Relaxed structures from a DFT study of Ti on Ge's site in GeSi3 (P-4m2)

They can include metastable forms and reference structures, such as a clean host or a free molecule. Learned potentials proposed many of the starting structures, and made any amorphous part.

A periodic cell (Ge11Si36Ti), relaxed in r2SCAN:
48
Lattice="-3.8855 -7.7711 -5.4926 3.8855 -7.7711 5.4926 -7.7711 3.8855 5.4926" pbc="T T T"
Si -3.917 -6.194 -3.96
Si -2.042 -9.58 -2.784
Si -5.83 -5.789 -2.655
Si -1.955 -5.825 -2.708
Si -1.962 -11.606 -1.455
Si -1.954 -3.874 -1.422
Si -5.842 -3.83 -1.355
Si -5.891 -7.715 -1.316
Si -1.916 -7.741 -1.344
Ge -0.03 -11.901 0.02
Ge -3.866 -11.616 -0.004
Ge -3.894 -7.739 0.028
Ge -7.817 -3.877 0.006
Ge -3.879 -3.848 0.037
Ge -7.826 -7.731 0.076
Ge -0.005 -3.908 0.076
Si -0.014 -1.01 1.288
Si -0.048 -9.841 1.369
Si -3.88 -9.688 1.416
Si -3.9 -5.808 1.432
Si -7.792 -1.947 1.426
Si -3.847 -1.906 1.434
Si 0.014 -5.886 1.457
Si -7.819 -5.777 1.457
Si 1.879 -9.694 2.696
Si -5.824 -1.954 2.733
Si -1.854 -1.766 2.708
Si -5.821 -9.744 2.76
Si -1.942 -9.681 2.776
Si -5.853 -5.839 2.78
Si -1.947 -5.776 2.764
Si 1.956 -5.844 2.791
Si -1.881 -3.78 4.03
Si -5.845 -7.81 4.115
Si -1.914 -7.722 4.107
Si -5.819 -3.887 4.099
Si -5.824 -0.019 4.061
Si -5.952 -11.659 4.162
Si 2.101 -7.767 4.177
Ti -7.737 2.115 4.357
Ge -3.881 -7.785 5.508
Ge 0.06 -7.771 5.482
Ge -7.749 -3.934 5.52
Ge -3.841 -3.835 5.466
Si -3.869 -5.807 6.86
Si 0.081 -5.811 6.866
Si -3.891 -1.928 6.918
Si -1.861 -5.833 8.173

A periodic cell (Ge11Si36Ti, charge +2), relaxed in r2SCAN:
48
Lattice="-3.8855 -7.7711 -5.4926 3.8855 -7.7711 5.4926 -7.7711 3.8855 5.4926" pbc="T T T"
Si -1.951 -9.703 -2.744
Si -5.832 -5.849 -2.727
Si -1.968 -11.643 -1.402
Si -5.833 -7.773 -1.371
Si -1.955 -7.773 -1.394
Si -5.822 -3.874 -1.393
Si -1.98 -3.872 -1.4
Ge -3.893 -11.618 0.013
Ge -7.777 -7.742 0.029
Ge -3.886 -7.747 0.016
Ge -7.777 -3.887 0.007
Ge -3.9 -3.868 0.03
Ge -0.017 -3.929 0.049
Si -3.88 -9.683 1.407
Si -0.04 -9.718 1.398
Si -7.776 -5.807 1.424
Si -3.889 -5.814 1.414
Si -7.751 -1.925 1.399
Si -3.875 -1.919 1.424
Si -0.023 -1.815 1.445
Si -0.002 -13.523 1.471
Si 0.001 -5.869 1.468
Si -5.817 -9.675 2.743
Si 1.903 -9.71 2.728
Si -9.688 -1.967 2.73
Si -1.952 -9.709 2.767
Si -5.826 -5.791 2.755
Si -1.959 -5.808 2.77
Si -5.828 -1.915 2.75
Si -1.951 -1.94 2.779
Si -1.922 -7.753 4.099
Si -5.81 -7.737 4.083
Si -5.817 -3.856 4.097
Si -1.95 -3.88 4.119
Si -5.823 0.033 4.097
Si -5.883 -11.547 4.169
Si 2.029 -7.692 4.18
Ti -7.731 2.349 4.418
Ge -7.766 -7.804 5.443
Ge -3.875 -7.768 5.496
Ge 0.024 -7.772 5.496
Ge -7.764 -3.876 5.478
Ge -3.891 -3.857 5.521
Si -3.892 -5.82 6.886
Si 0.04 -5.803 6.867
Si -3.88 -1.917 6.908
Si -1.898 -5.793 8.204
Si -5.811 -1.926 8.253

A periodic cell (Ge11Si36Ti, charge -2, atomic moments summing to 1 μB), relaxed in r2SCAN:
48
Lattice="-3.8855 -7.7711 -5.4926 3.8855 -7.7711 5.4926 -7.7711 3.8855 5.4926" pbc="T T T"
Si -3.923 -6.212 -4.008
Si -2.05 -9.58 -2.789
Si -5.823 -5.8 -2.67
Si -1.975 -5.823 -2.712
Si -1.96 -11.604 -1.47
Si -1.911 -7.742 -1.354
Si -1.937 -3.883 -1.421
Si -5.839 -3.841 -1.358
Si -5.89 -7.728 -1.326
Ge -0.039 -11.896 0.028
Ge -3.864 -11.626 0
Ge 0.019 -7.822 0.039
Ge -3.89 -7.742 0.024
Ge -7.818 -3.852 -0.001
Ge -3.864 -3.86 0.025
Ge -7.826 -7.725 0.072
Ge 0.005 -3.939 0.094
Si -0.009 -1.046 1.222
Si -0.009 -9.844 1.381
Si -3.884 -9.691 1.422
Si -7.819 -5.764 1.449
Si -3.902 -5.807 1.434
Si -7.79 -1.938 1.438
Si -3.849 -1.911 1.423
Si 0.018 -5.891 1.455
Si 1.896 -9.656 2.727
Si -5.817 -1.932 2.739
Si -1.842 -1.78 2.691
Si -5.818 -9.745 2.783
Si -1.933 -9.688 2.768
Si 1.951 -5.857 2.805
Si -5.857 -5.828 2.789
Si -1.945 -5.787 2.771
Si -1.889 -3.778 4.033
Si -5.854 -7.799 4.113
Si -1.928 -7.736 4.115
Si -5.82 -3.872 4.098
Si -5.831 -0.007 4.068
Si -5.961 -11.639 4.178
Si 2.105 -7.761 4.196
Ti -7.753 2.041 4.302
Ge -3.892 -7.772 5.521
Ge 0.06 -7.772 5.471
Ge -3.845 -3.828 5.478
Si -3.87 -5.787 6.867
Si 0.05 -5.832 6.883
Si -3.888 -1.916 6.93
Si -1.86 -5.756 8.212

A periodic cell (Ge11Si36Ti, charge -4, atomic moments summing to 0.9 μB), relaxed in r2SCAN:
48
Lattice="-3.8855 -7.7711 -5.4926 3.8855 -7.7711 5.4926 -7.7711 3.8855 5.4926" pbc="T T T"
Si -2.028 -9.618 -2.791
Si -5.692 -5.854 -2.803
Si -2.002 -5.859 -2.805
Si -1.959 -3.935 -1.457
Si -1.917 -11.582 -1.446
Si -5.859 -7.754 -1.396
Si -1.928 -7.739 -1.396
Si -5.85 -3.908 -1.426
Ge -3.854 -11.632 0.01
Ge -3.896 -7.757 0.027
Ge -7.803 -7.721 0.034
Ge 0.003 -7.737 0.035
Ge -3.885 -3.862 0.003
Ge -7.863 -3.846 -0.039
Ge -0.006 -11.777 0.083
Ge -0.026 -3.906 0.131
Si 0.088 -14.104 1.146
Si -0.017 -1.187 1.246
Si -0.027 -9.734 1.404
Si -7.806 -5.756 1.424
Si -3.895 -5.803 1.421
Si -7.771 -1.945 1.431
Si -3.859 -1.914 1.419
Si -3.931 -9.704 1.453
Si 0.045 -5.832 1.479
Si -1.844 -1.88 2.688
Si -5.866 -9.755 2.844
Si -1.957 -9.703 2.775
Si 1.891 -9.674 2.783
Si -5.84 -5.821 2.776
Si -1.934 -5.808 2.771
Si 1.987 -5.843 2.841
Si -5.817 -1.93 2.75
Si -5.833 -0.001 4.044
Si -5.859 -7.761 4.108
Si -1.93 -7.757 4.108
Si -5.82 -3.867 4.104
Si -1.911 -3.821 4.056
Ti -7.739 2.007 4.239
Si 2.235 -7.696 4.313
Si -6.255 -11.448 4.477
Ge -3.889 -7.763 5.527
Ge 0.073 -7.743 5.483
Ge -3.855 -3.847 5.521
Si -3.884 -5.805 6.906
Si 0.051 -5.809 6.929
Si -3.884 -1.903 6.929
Si -1.867 -5.733 8.268

A periodic cell (Ge11Si36Ti, charge -4, atomic moments summing to 1.7 μB), relaxed in r2SCAN:
48
Lattice="-3.8855 -7.7711 -5.4926 3.8855 -7.7711 5.4926 -7.7711 3.8855 5.4926" pbc="T T T"
Si -3.888 -6.275 -4.11
Si -2.04 -9.581 -2.791
Si -5.783 -5.824 -2.723
Si -1.992 -5.828 -2.745
Si -1.946 -11.595 -1.48
Si -5.88 -7.738 -1.365
Si -1.917 -7.73 -1.367
Si -5.823 -3.865 -1.396
Si -1.947 -3.886 -1.435
Ge -0.041 -11.851 0.028
Ge -3.86 -11.631 -0.018
Ge 0.015 -7.799 0.044
Ge -3.896 -7.743 0.027
Ge -7.791 -3.854 -0.004
Ge -3.864 -3.851 0.021
Ge -7.814 -7.728 0.058
Ge -0.043 -3.932 0.137
Si -0.004 -1.08 1.25
Si -0.035 -9.822 1.361
Si -3.898 -9.698 1.423
Si -7.807 -5.766 1.445
Si -3.892 -5.799 1.432
Si -3.859 -1.908 1.438
Si 0.028 -5.87 1.451
Si -7.781 -1.938 1.45
Si 1.86 -9.667 2.738
Si -1.833 -1.827 2.688
Si -5.822 -9.744 2.808
Si -1.943 -9.698 2.764
Si 1.96 -5.853 2.805
Si -5.839 -5.811 2.786
Si -1.928 -5.801 2.77
Si -5.816 -1.907 2.765
Si -1.906 -3.799 4.028
Si -5.859 -7.774 4.112
Si -1.951 -7.751 4.107
Si -5.814 -3.855 4.108
Si -5.84 0.043 4.071
Si -5.979 -11.631 4.237
Si 2.086 -7.773 4.184
Ti -7.754 2.024 4.31
Ge -3.897 -7.763 5.542
Ge 0.045 -7.766 5.475
Ge -3.84 -3.844 5.513
Si -3.879 -5.797 6.924
Si 0.042 -5.815 6.874
Si -3.882 -1.914 6.946
Si -1.822 -5.736 8.249

A periodic cell (Ge11Si36Ti, charge -3, atomic moments summing to 0.6 μB), relaxed in r2SCAN:
48
Lattice="-3.8855 -7.7711 -5.4926 3.8855 -7.7711 5.4926 -7.7711 3.8855 5.4926" pbc="T T T"
Si -3.929 -6.223 -4.134
Si -2.047 -9.601 -2.801
Si -2.004 -5.844 -2.752
Si -5.79 -5.825 -2.71
Si -1.941 -11.597 -1.464
Si -1.94 -7.745 -1.376
Si -5.841 -3.874 -1.38
Si -1.948 -3.917 -1.436
Si -5.865 -7.742 -1.35
Ge -3.861 -11.63 0.004
Ge -3.894 -7.751 0.044
Ge -0.002 -7.758 0.026
Ge -7.834 -3.857 -0.018
Ge -3.873 -3.861 0.024
Ge -0.023 -11.815 0.064
Ge -7.807 -7.729 0.053
Ge 0.001 -3.893 0.137
Si 0.001 -1.078 1.191
Si 0.006 -9.764 1.386
Si -3.9 -9.702 1.441
Si -7.809 -5.772 1.436
Si -3.9 -5.803 1.443
Si -7.794 -1.939 1.421
Si -3.855 -1.911 1.424
Si 0.021 -5.858 1.473
Si -5.827 -1.936 2.745
Si -1.83 -1.812 2.682
Si -5.843 -9.755 2.804
Si -1.932 -9.697 2.77
Si 1.901 -9.649 2.771
Si 1.961 -5.866 2.834
Si -5.859 -5.837 2.797
Si -1.946 -5.8 2.792
Si -1.902 -3.793 4.045
Si -5.85 -7.795 4.119
Si -1.911 -7.756 4.123
Si -5.83 -3.871 4.101
Si -5.839 -0.005 4.072
Si -6.032 -11.645 4.212
Ti -7.765 2.003 4.247
Si 2.195 -7.73 4.26
Ge -3.882 -7.757 5.529
Ge 0.092 -7.769 5.472
Ge -3.86 -3.823 5.49
Si -3.867 -5.768 6.878
Si 0.05 -5.832 6.891
Si -3.902 -1.914 6.93
Si -1.86 -5.751 8.226

A periodic cell (Ge11Si36Ti, charge -1, atomic moments summing to 0.6 μB), relaxed in r2SCAN:
48
Lattice="-3.8855 -7.7711 -5.4926 3.8855 -7.7711 5.4926 -7.7711 3.8855 5.4926" pbc="T T T"
Si -3.925 -6.21 -3.969
Si -2.044 -9.578 -2.779
Si -1.969 -5.82 -2.705
Si -5.821 -5.792 -2.649
Si -1.961 -11.608 -1.463
Si -1.953 -3.886 -1.404
Si -5.889 -7.724 -1.319
Si -1.911 -7.739 -1.343
Si -5.844 -3.834 -1.347
Ge -0.04 -11.913 0.027
Ge -3.86 -11.627 0.003
Ge 0.019 -7.839 0.039
Ge -3.891 -7.744 0.029
Ge -7.823 -3.866 0.012
Ge -3.877 -3.854 0.04
Ge -7.827 -7.735 0.074
Ge 0 -3.93 0.092
Si 0 -1.035 1.262
Si -0.015 -9.861 1.386
Si -3.876 -9.694 1.421
Si 0.019 -5.902 1.449
Si -3.9 -5.812 1.439
Si -7.797 -1.94 1.432
Si -3.848 -1.906 1.432
Si -7.82 -5.778 1.456
Si 1.892 -9.665 2.744
Si -5.822 -1.947 2.734
Si -1.844 -1.775 2.701
Si -5.82 -9.76 2.765
Si -1.931 -9.687 2.775
Si 1.948 -5.85 2.793
Si -5.856 -5.847 2.785
Si -1.94 -5.781 2.767
Si -1.882 -3.781 4.036
Si -5.854 -7.823 4.116
Si -1.915 -7.727 4.113
Si -5.825 -3.887 4.098
Si -5.829 -0.015 4.066
Si -5.958 -11.676 4.176
Si 2.098 -7.751 4.186
Ti -7.723 2.08 4.337
Ge -3.89 -7.778 5.509
Ge 0.064 -7.766 5.481
Ge -3.848 -3.838 5.467
Si -3.863 -5.798 6.862
Si 0.08 -5.824 6.884
Si -3.893 -1.931 6.922
Si -1.861 -5.825 8.164

A periodic cell (Ge11Si36Ti, charge +1, atomic moments summing to 0.6 μB), relaxed in r2SCAN:
48
Lattice="-3.8855 -7.7711 -5.4926 3.8855 -7.7711 5.4926 -7.7711 3.8855 5.4926" pbc="T T T"
Si -1.963 -9.668 -2.739
Si -5.83 -5.817 -2.695
Si -1.939 -5.831 -2.734
Si -1.953 -11.63 -1.408
Si -1.936 -7.751 -1.375
Si -5.854 -7.749 -1.357
Si -5.844 -3.861 -1.37
Si -1.977 -3.869 -1.404
Ge -0.003 -11.738 -0.001
Ge -3.878 -11.617 0.01
Ge -7.791 -7.739 0.05
Ge -3.889 -7.745 0.019
Ge -7.807 -3.871 0.014
Ge -3.902 -3.848 0.037
Ge -0.011 -3.899 0.068
Si -3.879 -9.685 1.414
Si -0.052 -9.736 1.383
Si -7.784 -5.791 1.431
Si -3.896 -5.807 1.416
Si -7.774 -1.931 1.418
Si -3.863 -1.903 1.428
Si 0 -1.622 1.385
Si -0.013 -13.679 1.464
Si 0.003 -5.853 1.477
Si 1.886 -9.705 2.699
Si -5.828 -1.927 2.747
Si -5.815 -9.707 2.759
Si -1.95 -9.698 2.78
Si -5.835 -5.807 2.766
Si -1.963 -5.793 2.772
Si 1.962 -5.816 2.777
Si -1.914 -1.891 2.763
Si -5.83 -7.763 4.094
Si -1.919 -7.742 4.101
Si -5.819 -3.864 4.098
Si -1.928 -3.848 4.099
Si -5.816 0.017 4.083
Si -5.928 -11.607 4.167
Si 2.072 -7.724 4.172
Ti -7.748 2.223 4.325
Ge -3.88 -7.783 5.495
Ge 0.046 -7.767 5.482
Ge -7.758 -3.868 5.498
Ge -3.878 -3.852 5.506
Si -3.885 -5.827 6.858
Si 0.065 -5.811 6.862
Si -3.879 -1.923 6.917
Si -1.878 -5.813 8.176

A periodic cell (Ge23Si72Ti, charge +1, atomic moments summing to 0.4 μB), relaxed in r2SCAN:
96
Lattice="7.7711 0 -10.9852 3.8855 11.6566 -5.4926 7.7711 3.8855 10.9852" pbc="T T T"
Si 9.742 9.738 -13.747
Si 9.74 7.783 -12.401
Si 9.709 11.659 -12.371
Si 13.605 11.653 -12.377
Ge 11.662 7.767 -10.985
Ge 11.659 11.653 -10.984
Si 7.774 1.88 -9.573
Si 7.78 5.802 -9.596
Si 11.658 5.825 -9.581
Si 7.83 9.711 -9.613
Si 11.664 9.714 -9.583
Si 15.489 13.612 -9.612
Si 5.885 9.711 -8.288
Si 9.714 1.918 -8.247
Si 9.713 5.815 -8.246
Si 9.733 9.708 -8.222
Si 13.602 9.706 -8.237
Si 5.838 3.87 -6.899
Si 9.705 3.876 -6.904
Si 5.838 7.749 -6.904
Si 9.714 7.758 -6.891
Si 13.598 7.768 -6.892
Si 9.701 11.659 -6.886
Si 13.593 11.652 -6.893
Si 5.721 11.699 -6.815
Ge 7.774 3.878 -5.497
Ge 11.656 3.9 -5.509
Ge 7.775 7.776 -5.488
Ge 11.66 7.76 -5.486
Ge 7.737 11.653 -5.509
Ge 11.651 11.653 -5.489
Ge 15.534 11.666 -5.487
Ge 3.873 7.718 -5.427
Si 3.884 1.943 -4.07
Si 7.767 1.943 -4.089
Si 7.77 5.827 -4.095
Si 11.663 5.826 -4.079
Si 7.762 9.727 -4.087
Si 11.655 9.714 -4.088
Si 15.544 9.717 -4.095
Si 3.883 9.95 -4.141
Si 11.662 13.603 -4.091
Si 15.559 13.617 -4.086
Si 3.889 5.773 -4.042
Si 9.716 5.823 -2.755
Si 5.805 9.728 -2.769
Si 9.711 9.707 -2.754
Si 13.602 9.698 -2.752
Si 9.717 13.594 -2.757
Si 13.609 13.59 -2.758
Si 5.831 1.94 -2.741
Si 9.7 1.943 -2.731
Si 5.846 5.831 -2.732
Si 13.609 5.791 -2.742
Si 17.468 9.712 -2.734
Si 1.946 3.875 -1.393
Si 5.838 3.883 -1.392
Si 9.732 3.895 -1.4
Si 5.82 7.792 -1.409
Si 9.712 7.769 -1.41
Si 13.601 7.751 -1.409
Si 9.715 11.657 -1.409
Si 13.61 11.651 -1.413
Si 13.727 3.919 -1.307
Ge 3.889 3.882 0
Ge 7.788 3.888 0.002
Ge 11.701 3.881 -0.02
Ge 11.656 7.749 -0.016
Ge 15.538 7.706 -0.005
Ge 7.773 7.775 -0.013
Ge 7.782 11.641 0.001
Ge 11.664 11.628 -0.016
Ge 15.556 11.636 -0.026
Si 3.884 1.94 1.4
Si 7.767 5.838 1.4
Si 11.663 5.821 1.399
Si 7.774 9.712 1.41
Si 11.664 9.696 1.389
Si 11.657 13.59 1.374
Si 5.829 5.826 2.743
Si 9.717 5.824 2.732
Si 13.601 5.805 2.736
Si 9.73 9.687 2.729
Si 13.599 9.694 2.728
Si 9.664 13.596 2.702
Si 5.828 3.881 4.083
Si 9.713 3.879 4.081
Si 9.71 7.761 4.095
Si 9.696 11.635 4.075
Ti 11.674 13.871 4.333
Ge 7.773 3.893 5.482
Ge 11.647 3.902 5.492
Ge 7.769 7.767 5.491
Ge 11.658 7.751 5.477
Si 7.772 5.833 6.897
Si 9.705 5.813 8.245

A periodic cell (Ge23Si72Ti), relaxed in r2SCAN:
96
Lattice="7.7711 0 -10.9852 3.8855 11.6566 -5.4926 7.7711 3.8855 10.9852" pbc="T T T"
Si 11.652 10.647 -15.22
Si 9.802 9.851 -13.828
Si 9.762 7.845 -12.476
Si 9.677 11.669 -12.353
Si 13.634 11.683 -12.342
Ge 11.652 7.793 -11.007
Ge 11.652 11.675 -10.981
Ge 7.765 3.609 -10.931
Si 7.796 5.701 -9.634
Si 11.649 5.84 -9.605
Si 7.828 9.664 -9.636
Si 11.656 9.726 -9.587
Si 15.488 13.617 -9.619
Si 7.774 1.553 -9.45
Si 9.709 5.834 -8.254
Si 5.902 9.692 -8.305
Si 5.818 1.943 -8.196
Si 9.724 1.948 -8.191
Si 9.722 9.725 -8.227
Si 13.599 9.719 -8.239
Si 5.828 3.903 -6.903
Si 9.704 3.907 -6.898
Si 5.826 7.729 -6.937
Si 9.693 7.775 -6.9
Si 13.592 7.772 -6.904
Si 9.694 11.675 -6.892
Si 13.606 11.659 -6.889
Si 5.7 11.645 -6.838
Ge 7.764 3.899 -5.491
Ge 11.654 3.909 -5.514
Ge 7.746 7.796 -5.491
Ge 11.647 7.766 -5.501
Ge 7.723 11.666 -5.522
Ge 11.652 11.652 -5.496
Ge 15.555 11.667 -5.485
Ge 3.877 7.771 -5.414
Si 3.871 1.934 -4.077
Si 7.769 1.956 -4.084
Si 3.869 5.793 -4.064
Si 7.762 5.844 -4.096
Si 11.658 5.826 -4.09
Si 11.65 9.704 -4.091
Si 15.54 9.703 -4.101
Si 7.737 9.751 -4.089
Si 11.66 13.598 -4.099
Si 15.569 13.629 -4.096
Si 9.709 5.839 -2.757
Si 13.601 5.771 -2.751
Si 9.698 9.718 -2.759
Si 5.734 9.871 -2.836
Si 13.614 13.591 -2.765
Si 5.823 1.96 -2.747
Si 9.703 1.955 -2.726
Si 5.824 5.865 -2.747
Si 13.604 9.674 -2.745
Si 17.462 9.708 -2.728
Si 5.77 7.873 -1.492
Si 1.914 3.842 -1.386
Si 5.821 3.907 -1.406
Si 9.729 3.907 -1.403
Si 13.621 7.706 -1.4
Si 9.709 7.779 -1.413
Si 13.61 11.639 -1.426
Si 9.719 11.66 -1.41
Si 13.737 3.875 -1.336
Ge 7.728 7.798 -0.065
Ge 15.58 11.587 -0.064
Ge 3.875 3.883 -0.004
Ge 7.774 3.888 -0.012
Ge 11.702 3.89 -0.033
Ge 11.662 7.743 -0.017
Ge 11.669 11.633 -0.012
Ge 7.798 11.651 0.022
Si 3.869 1.94 1.402
Si 7.751 5.849 1.362
Si 11.668 5.815 1.405
Si 7.766 9.7 1.393
Si 11.658 9.685 1.378
Si 11.654 13.59 1.377
Si 5.825 1.94 2.731
Si 5.823 5.837 2.725
Si 9.701 5.824 2.716
Si 9.716 9.681 2.716
Si 13.614 9.694 2.69
Si 9.645 13.582 2.691
Si 5.822 3.886 4.066
Si 9.704 3.877 4.071
Si 9.715 7.755 4.078
Si 9.705 11.614 4.054
Ti 11.66 13.782 4.319
Ge 7.762 3.891 5.476
Ge 11.629 3.881 5.504
Ge 7.768 7.759 5.481
Ge 11.655 7.76 5.479
Si 7.772 5.822 6.893
Si 9.706 5.789 8.247

A periodic cell (Ge23Si72Ti, charge +2), relaxed in r2SCAN:
96
Lattice="7.7711 0 -10.9852 3.8855 11.6566 -5.4926 7.7711 3.8855 10.9852" pbc="T T T"
Si 9.719 9.697 -13.74
Si 9.731 7.764 -12.389
Si 9.723 11.628 -12.384
Si 13.607 11.627 -12.373
Ge 11.664 7.758 -10.983
Ge 11.663 11.645 -10.983
Si 7.779 5.802 -9.576
Si 11.673 5.813 -9.588
Si 7.828 9.703 -9.612
Si 11.666 9.701 -9.587
Si 15.498 13.604 -9.611
Si 7.778 2.027 -9.511
Si 9.749 1.882 -8.255
Si 9.728 5.804 -8.254
Si 5.878 9.709 -8.278
Si 9.733 9.7 -8.229
Si 13.604 9.704 -8.24
Si 13.596 13.592 -8.223
Si 5.85 3.876 -6.909
Si 9.703 3.867 -6.913
Si 9.714 7.749 -6.904
Si 5.846 7.753 -6.901
Si 13.601 7.762 -6.904
Si 9.725 11.649 -6.902
Si 13.601 11.642 -6.899
Si 5.789 11.726 -6.827
Ge 7.777 3.86 -5.498
Ge 11.665 3.882 -5.521
Ge 7.783 7.77 -5.488
Ge 11.658 7.763 -5.506
Ge 7.781 11.639 -5.504
Ge 11.662 11.648 -5.495
Ge 15.537 11.658 -5.488
Ge 3.888 7.716 -5.447
Si 3.905 1.935 -4.091
Si 7.78 1.926 -4.091
Si 7.778 5.814 -4.105
Si 11.641 5.822 -4.111
Si 7.778 9.713 -4.085
Si 11.655 9.703 -4.103
Si 15.541 9.704 -4.101
Si 3.899 9.847 -4.069
Si 11.663 13.59 -4.1
Si 15.546 13.598 -4.089
Si 3.899 5.774 -4.049
Si 9.716 5.82 -2.755
Si 13.59 5.816 -2.777
Si 13.596 9.71 -2.761
Si 9.728 13.589 -2.753
Si 13.6 13.595 -2.756
Si 5.84 1.935 -2.747
Si 5.856 5.82 -2.739
Si 5.84 9.694 -2.743
Si 9.724 9.704 -2.748
Si 17.471 9.707 -2.746
Si 1.965 3.868 -1.419
Si 5.839 3.873 -1.403
Si 9.718 3.884 -1.408
Si 5.835 7.76 -1.395
Si 9.716 7.761 -1.411
Si 13.584 7.76 -1.433
Si 9.718 11.652 -1.41
Si 13.602 11.654 -1.417
Si 13.66 3.96 -1.333
Ge 15.539 7.736 -0.056
Ge 3.895 3.876 -0.006
Ge 7.781 3.879 -0.001
Ge 11.664 3.87 -0.011
Ge 7.783 7.763 -0.002
Ge 11.659 7.755 -0.014
Ge 7.791 11.64 0.003
Ge 11.662 11.633 -0.008
Ge 15.541 11.623 -0.02
Si 3.911 1.929 1.383
Si 7.773 5.819 1.396
Si 11.639 5.815 1.387
Si 7.772 9.704 1.402
Si 11.651 9.695 1.386
Si 11.659 13.593 1.384
Si 5.839 5.821 2.744
Si 9.708 5.821 2.744
Si 13.574 5.78 2.731
Si 9.723 9.7 2.733
Si 13.587 9.692 2.72
Si 9.675 13.6 2.714
Si 5.838 3.873 4.075
Si 9.71 3.875 4.082
Si 9.711 7.765 4.086
Si 9.704 11.644 4.086
Ti 11.67 14.01 4.415
Ge 7.772 3.894 5.491
Ge 11.653 3.886 5.478
Ge 11.661 7.75 5.467
Ge 7.768 7.764 5.485
Si 7.772 5.831 6.892
Si 9.723 5.818 8.216

A periodic cell (Ge23Si72Ti, charge -1, atomic moments summing to 0.6 μB), relaxed in r2SCAN:
96
Lattice="7.7711 0 -10.9852 3.8855 11.6566 -5.4926 7.7711 3.8855 10.9852" pbc="T T T"
Si 11.657 10.611 -15.236
Si 9.801 9.838 -13.832
Si 9.762 7.836 -12.48
Si 9.68 11.661 -12.36
Si 13.632 11.671 -12.349
Ge 11.652 7.788 -11.007
Ge 11.653 11.669 -10.982
Ge 7.767 3.603 -10.932
Si 7.792 5.695 -9.639
Si 11.648 5.834 -9.603
Si 7.837 9.651 -9.636
Si 11.662 9.722 -9.584
Si 15.522 13.6 -9.615
Si 7.765 1.536 -9.473
Si 9.704 5.825 -8.256
Si 5.912 9.699 -8.328
Si 5.822 1.937 -8.204
Si 9.712 1.938 -8.201
Si 9.729 9.717 -8.227
Si 13.605 9.714 -8.238
Si 5.826 3.895 -6.909
Si 9.706 3.896 -6.902
Si 5.812 7.743 -6.935
Si 9.694 7.768 -6.9
Si 13.592 7.766 -6.902
Si 9.698 11.669 -6.89
Si 13.608 11.658 -6.889
Si 5.697 11.625 -6.84
Ge 7.762 3.892 -5.495
Ge 11.652 3.899 -5.51
Ge 7.74 7.793 -5.499
Ge 11.646 7.759 -5.497
Ge 11.655 11.646 -5.497
Ge 7.723 11.661 -5.531
Ge 15.554 11.67 -5.482
Ge 3.874 7.753 -5.393
Si 3.871 1.923 -4.077
Si 7.778 1.95 -4.081
Si 3.877 5.773 -4.068
Si 7.766 5.839 -4.1
Si 11.666 5.82 -4.086
Si 7.736 9.745 -4.094
Si 11.653 9.699 -4.088
Si 15.538 9.706 -4.097
Si 11.66 13.592 -4.096
Si 15.562 13.631 -4.094
Si 9.713 5.835 -2.757
Si 9.696 9.712 -2.761
Si 5.731 9.857 -2.839
Si 9.708 13.592 -2.76
Si 13.611 13.593 -2.758
Si 1.939 1.889 -2.734
Si 5.827 1.951 -2.75
Si 9.721 1.952 -2.733
Si 13.597 5.77 -2.733
Si 5.829 5.851 -2.747
Si 13.603 9.682 -2.735
Si 17.467 9.698 -2.732
Si 5.771 7.862 -1.493
Si 1.915 3.834 -1.39
Si 5.821 3.896 -1.404
Si 9.732 3.901 -1.401
Si 13.622 7.714 -1.398
Si 9.712 7.775 -1.41
Si 13.601 11.644 -1.415
Si 9.718 11.652 -1.409
Si 13.744 3.889 -1.319
Ge 7.728 7.79 -0.063
Ge 15.583 11.58 -0.067
Ge 3.873 3.875 -0.002
Ge 7.775 3.881 -0.012
Ge 11.706 3.893 -0.035
Ge 11.664 7.744 -0.009
Ge 7.791 11.644 0.017
Ge 11.658 11.639 0.002
Ge 15.522 15.527 0.011
Si 3.868 1.93 1.402
Si 7.754 5.841 1.364
Si 11.662 5.81 1.41
Si 7.771 9.695 1.394
Si 11.655 9.687 1.388
Si 11.662 13.598 1.392
Si 5.823 5.831 2.725
Si 9.699 5.824 2.726
Si 9.713 9.691 2.728
Si 13.616 9.699 2.696
Si 9.641 13.626 2.739
Si 5.82 3.883 4.069
Si 9.701 3.877 4.081
Si 9.713 7.758 4.082
Si 9.705 11.621 4.07
Ti 11.694 13.746 4.314
Ge 7.757 3.891 5.485
Ge 11.657 7.744 5.48
Ge 7.768 7.758 5.488
Si 7.766 5.821 6.904
